Relaxed point defects in Dy6Ni16Be7 (Fm-3m)

Each is one defect in a periodic cell, named by the atoms that it adds and removes. Nearby atoms may have rearranged, and its site needn't be the most stable one. Unless it was free, the lattice is the bulk crystal's, which may come from another functional.

One interstitial H atom (Be7Dy6HNi16), relaxed in r2SCAN with the lattice free:
30
Lattice="5.7226 0 -5.7226 -5.7226 -5.7226 0 0 5.7226 -5.7226" pbc="T T T"
Ni 1.999 1.99 -9.456
Ni 3.742 3.733 -9.456
Dy 0.009 0 -8.988
Be -2.852 0 -8.585
Be 0.009 2.862 -8.585
Ni 3.742 1.99 -7.713
Ni 1.999 3.733 -7.713
Ni -1.394 -1.403 -7.127
Ni 1.413 -1.403 -7.127
Ni -1.394 1.404 -7.127
Ni 1.413 1.404 -7.127
Dy 0.009 -3.264 -5.723
Be -2.852 -2.861 -5.723
H -5.713 0 -5.723
Dy -3.255 0 -5.723
Be 0.009 0 -5.723
Dy 3.274 0 -5.723
Be -2.852 2.862 -5.723
Dy 0.009 3.265 -5.723
Ni -1.394 -1.403 -4.32
Ni 1.413 -1.403 -4.32
Ni -1.394 1.404 -4.32
Ni 1.413 1.404 -4.32
Ni -1.98 -3.732 -3.734
Ni -3.723 -1.99 -3.734
Be -5.713 -2.861 -2.862
Be -2.852 0 -2.862
Dy 0.009 0 -2.459
Ni -3.723 -3.732 -1.991
Ni -1.98 -1.99 -1.991
